Relaxed surfaces of DyCoSn (Pnma)

Miller indices refer to the conventional cell with roughly a = 7.0 Å, b = 4.5 Å, c = 7.4 Å. A slab's termination, or an adsorbate's site, needn't be the most stable one. Unless it was free, the lattice is the bulk crystal's, which may come from another functional.

A (101) slab (12 Co, 12 Dy and 12 Sn atoms, net moment 0.1 μB), relaxed in PBEsol:
36
Lattice="4.5203 0 0 0 10.1372 0 0 0 28.8251" pbc="T T F"
Sn 3.39 1.794 7.706
Dy 3.39 8.789 7.818
Dy 1.13 3.98 7.958
Co 1.13 7.061 8.58
Sn 3.39 5.898 8.723
Co 1.13 1.463 8.903
Co 3.39 3.47 9.679
Sn 1.13 9.194 9.863
Co 3.39 7.998 10.324
Dy 3.39 0.841 10.819
Sn 1.13 2.988 10.909
Dy 1.13 6.16 10.97
Dy 3.39 3.961 12.732
Sn 3.39 7.166 12.803
Dy 1.13 9.299 13.042
Co 1.13 2.099 13.336
Sn 3.39 1.003 13.985
Co 1.13 6.616 13.958
Sn 1.13 4.179 14.84
Co 3.39 8.703 14.867
Co 3.39 3.083 15.489
Dy 3.39 6.02 15.783
Sn 1.13 8.153 16.022
Dy 1.13 1.221 16.094
Sn 3.39 2.194 17.916
Dy 3.39 9.159 17.855
Dy 1.13 4.341 18.006
Co 1.13 7.322 18.501
Sn 3.39 6.125 18.962
Co 1.13 1.712 19.146
Co 3.39 3.719 19.922
Sn 1.13 9.421 20.102
Co 3.39 8.258 20.246
Dy 3.39 1.201 20.867
Dy 1.13 6.53 21.007
Sn 1.13 3.388 21.119

A (212) slab (20 Co, 20 Dy and 20 Sn atoms, net moment 1 μB), relaxed in PBEsol:
60
Lattice="10.1372 0 0 -4.9552 10.3639 0 0 0 26.069" pbc="T T F"
Sn 6.019 7.398 7.609
Dy 3.908 5.16 8.072
Sn 7.947 0.021 8.281
Dy -4.076 10.287 8.518
Co 6.983 5.31 8.571
Sn 1.894 2.831 8.787
Dy -1.313 2.958 8.784
Co 3.791 7.969 8.78
Co -2.209 8.045 9.145
Co 1.443 5.261 9.156
Dy 0.986 8.206 9.211
Sn -0.957 5.913 9.5
Sn 5.885 3.388 9.691
Dy 4.075 0.964 10.1
Co 7.065 1.211 10.394
Co 3.507 3.837 10.568
Dy 6.154 6.437 10.618
Sn 3.008 6.405 10.696
Co 1.449 1.45 10.961
Co 8.012 4.155 11.126
Dy 3.972 9.266 11.084
Sn -2.979 9.315 11.167
Dy 0.81 4.372 11.534
Sn 9.147 1.918 11.709
Sn 1 9.869 12.004
Dy -0.823 7.432 12.33
Sn 2.958 2.521 12.749
Dy 6.143 2.54 12.697
Co 2.092 7.638 12.711
Co 3.558 0.011 12.838
Co -3.558 7.875 13.231
Sn 7.18 5.365 13.32
Co 8.045 0.249 13.358
Dy 3.995 5.347 13.372
Dy 0.823 0.454 13.739
Sn 4.182 8.381 14.065
Sn 0.991 5.968 14.36
Dy -0.81 3.514 14.535
Co 2.125 3.731 14.943
Sn -1.976 8.935 14.902
Dy 1.21 8.984 14.985
Co -1.449 6.437 15.108
Sn 7.129 1.481 15.373
Dy 3.983 1.449 15.451
Co 6.63 4.05 15.501
Co 3.072 6.675 15.675
Dy 6.062 6.922 15.969
Sn 4.252 4.498 16.378
Sn 0.957 1.973 16.569
Co 8.694 2.625 16.913
Dy 4.196 10.044 16.858
Co -2.746 10.205 16.924
Dy 1.313 4.928 17.285
Sn -1.894 5.056 17.282
Co 1.391 10.281 17.289
Co 3.154 2.576 17.498
Dy -0.879 7.964 17.551
Sn 2.19 7.865 17.788
Dy 6.229 2.726 17.997
Sn 4.119 0.488 18.46

A (013) slab (20 Co, 20 Dy and 20 Sn atoms), relaxed in PBEsol:
60
Lattice="7.2478 0 0 0 15.3014 0 0 0 24.3936" pbc="T T F"
Sn 5.245 2.593 7.719
Sn 5.626 10.244 7.719
Dy 3.443 0.056 7.833
Dy 0.181 7.707 7.833
Sn 2.171 5.267 7.974
Sn 1.453 12.918 7.974
Co 4.633 4.968 8.207
Co 6.239 12.619 8.207
Co 2.831 2.829 8.356
Co 0.793 10.479 8.356
Dy 7.069 0.187 8.456
Dy 3.803 7.837 8.456
Dy 0.165 3.649 9.691
Dy 3.459 11.3 9.691
Co 4.745 1.134 9.882
Co 6.126 8.784 9.882
Sn 5.858 6.243 9.999
Sn 5.014 13.894 9.999
Co 1.21 6.435 10.191
Co 2.414 14.086 10.192
Sn 2.129 1.358 10.273
Sn 1.495 9.008 10.273
Dy 3.754 4.029 10.443
Dy 7.118 11.679 10.443
Dy 3.465 7.288 11.899
Dy 0.159 14.939 11.899
Sn 5.789 2.278 12.006
Sn 5.083 9.928 12.006
Co 6.2 4.804 12.089
Co 4.671 12.455 12.089
Co 1.047 2.485 12.305
Co 2.577 10.136 12.305
Sn 1.459 5.011 12.387
Sn 2.165 12.662 12.387
Dy 3.783 0.001 12.495
Dy 7.089 7.652 12.495
Dy 3.494 3.26 13.951
Dy 0.13 10.911 13.951
Sn 5.119 5.931 14.121
Sn 5.753 13.582 14.121
Co 6.038 0.854 14.202
Co 4.833 8.504 14.202
Sn 1.39 1.046 14.395
Sn 2.234 8.697 14.395
Co 2.502 6.155 14.512
Co 1.121 13.806 14.512
Dy 7.083 3.64 14.703
Dy 3.789 11.29 14.703
Dy 0.179 7.102 15.938
Dy 3.444 14.753 15.938
Co 4.416 4.461 16.038
Co 6.455 12.111 16.038
Co 2.615 2.321 16.187
Co 1.009 9.971 16.187
Sn 5.077 2.022 16.419
Sn 5.795 9.672 16.419
Dy 3.805 7.233 16.561
Dy 7.067 14.883 16.561
Sn 2.002 4.696 16.674
Sn 1.622 12.346 16.674

A (112) slab (16 Co, 16 Dy and 16 Sn atoms), relaxed in PBEsol:
48
Lattice="8.5419 0 0 -3.7576 10.4439 0 0 0 24.6339" pbc="T T F"
Sn -1.287 6.038 7.795
Sn 4.173 8.774 7.894
Dy 2.695 2.742 8.062
Co 0.84 0.318 8.171
Dy 1.287 7.659 8.163
Co 6.404 3.81 8.602
Co 0.756 4.772 8.61
Sn -0.61 10.113 8.726
Dy 6.01 0.742 8.764
Dy 4.354 5.835 8.875
Sn -0.087 2.463 9.008
Co -2.19 8.067 9.078
Co 3.189 7.999 10.234
Sn 4.746 3.177 10.394
Sn 1.743 5.923 10.601
Dy -3.261 10.307 10.59
Dy -1.193 4.889 10.75
Co 3.935 0.833 10.991
Co 6.931 1.975 11.088
Dy -0.236 8.359 11.288
Sn 5.421 7.342 11.414
Dy 1.911 2.982 11.488
Sn 2.342 10.044 11.589
Co 3.938 5.236 11.721
Co 0.847 5.208 12.913
Sn 2.443 0.4 13.044
Dy 2.873 7.462 13.146
Sn -0.637 3.102 13.219
Dy 5.02 2.085 13.346
Co -2.147 8.469 13.546
Co 0.85 9.611 13.643
Dy 5.978 5.555 13.884
Dy 8.046 0.137 14.044
Sn 3.041 4.521 14.033
Sn 0.038 7.267 14.24
Co 1.596 2.445 14.4
Co 6.974 2.377 15.556
Sn 4.871 7.981 15.625
Dy 0.431 4.609 15.759
Sn 5.394 0.331 15.908
Dy -1.225 9.702 15.87
Co 4.028 5.671 16.024
Co -1.62 6.634 16.032
Dy 3.497 2.785 16.471
Co 3.944 10.126 16.463
Dy 2.09 7.702 16.572
Sn 0.611 1.67 16.74
Sn 6.071 4.406 16.839

A (302) slab (24 Co, 24 Dy and 24 Sn atoms), relaxed in PBEsol with the first 28 atoms held:
72
Lattice="4.5203 0 0 0 25.7334 0 0 0 28.6238" pbc="T T F"
Co 3.39 13.807 11.982
Dy 1.13 24.694 12.259
Dy 3.39 10.978 12.372
Co 1.13 21.865 12.649
Dy 3.39 3.713 12.939
Sn 1.13 13.029 12.969
Sn 1.13 19.314 13.07
Co 1.13 1.766 13.194
Co 3.39 18.111 13.434
Sn 3.39 0.563 13.557
Sn 3.39 6.848 13.659
Dy 1.13 16.164 13.689
Co 3.39 23.745 13.979
Dy 1.13 8.899 14.255
Dy 3.39 20.917 14.368
Co 1.13 6.071 14.645
Dy 3.39 13.652 14.935
Sn 1.13 22.968 14.965
Sn 1.13 3.519 15.067
Co 1.13 11.705 15.19
Co 3.39 2.317 15.43
Sn 3.39 10.502 15.553
Dy 1.13 0.37 15.685
Sn 3.39 16.787 15.655
Co 3.39 7.951 15.975
Dy 1.13 18.838 16.252
Dy 3.39 5.122 16.365
Co 1.13 16.009 16.641
Sn 3.39 2.471 7.645
Dy 1.13 4.655 8.281
Co 1.13 2.057 8.75
Sn 1.13 25.234 8.876
Dy 3.39 9.427 9.069
Sn 3.39 6.398 9.374
Co 1.13 7.565 9.471
Sn 3.39 12.591 9.62
Dy 1.13 22.37 9.663
Co 3.39 24.153 9.768
Co 3.39 3.853 9.884
Dy 1.13 14.653 10.292
Dy 3.39 0.963 10.397
Co 1.13 11.963 10.68
Sn 1.13 3.085 10.994
Dy 3.39 19.35 10.977
Sn 1.13 9.404 11.129
Co 3.39 8.151 11.376
Co 1.13 17.482 11.429
Sn 3.39 16.341 11.454
Dy 1.13 6.211 11.644
Sn 3.39 22.535 11.684
Sn 1.13 7.281 16.94
Dy 3.39 23.606 16.98
Co 3.39 12.334 17.195
Sn 1.13 13.475 17.17
Co 1.13 21.665 17.248
Sn 3.39 20.412 17.495
Sn 3.39 0.998 17.63
Dy 1.13 10.466 17.647
Co 3.39 17.853 17.944
Dy 1.13 3.119 18.227
Dy 3.39 15.163 18.332
Co 1.13 0.23 18.739
Co 1.13 5.663 18.856
Dy 3.39 7.446 18.96
Sn 1.13 17.225 19.004
Co 3.39 22.252 19.153
Sn 1.13 23.418 19.249
Dy 1.13 20.389 19.555
Sn 3.39 4.582 19.748
Co 3.39 2.026 19.874
Dy 3.39 25.161 20.342
Sn 1.13 1.611 20.979

A (201) slab (16 Co, 16 Dy and 16 Sn atoms), relaxed in PBEsol:
48
Lattice="4.5203 0 0 0 15.9204 0 0 0 28.3374" pbc="T T F"
Sn 3.39 2.893 7.617
Dy 1.13 4.98 8.504
Sn 1.13 15.697 8.462
Co 1.13 2.332 8.662
Dy 1.13 12.755 8.912
Co 3.39 14.514 9.241
Sn 3.39 6.583 9.791
Dy 3.39 9.626 9.768
Co 3.39 3.99 10.009
Co 1.13 7.751 9.996
Dy 3.39 1.052 10.145
Sn 3.39 12.672 10.946
Sn 1.13 3.081 11.014
Dy 1.13 14.735 11.707
Sn 1.13 9.383 11.872
Co 1.13 11.948 11.863
Dy 1.13 6.125 11.995
Co 3.39 8.108 11.978
Dy 3.39 3.477 13.021
Co 1.13 1.513 13.062
Sn 3.39 0.257 13.232
Dy 3.39 10.743 13.412
Co 3.39 13.586 13.382
Sn 3.39 6.502 14.045
Sn 1.13 12.718 14.292
Dy 1.13 8.477 14.925
Co 1.13 5.634 14.956
Sn 1.13 3.042 15.105
Co 3.39 1.787 15.275
Dy 1.13 15.743 15.317
Dy 3.39 13.095 16.342
Co 1.13 11.112 16.36
Co 3.39 7.272 16.475
Sn 3.39 9.837 16.466
Dy 3.39 4.485 16.631
Sn 3.39 0.218 17.323
Sn 1.13 6.548 17.391
Dy 1.13 2.248 18.192
Co 3.39 11.469 18.341
Co 1.13 15.23 18.329
Sn 1.13 12.637 18.546
Dy 1.13 9.594 18.57
Co 1.13 4.706 19.097
Dy 3.39 6.465 19.426
Co 3.39 0.967 19.676
Dy 3.39 14.24 19.834
Sn 3.39 3.523 19.876
Sn 1.13 0.406 20.721
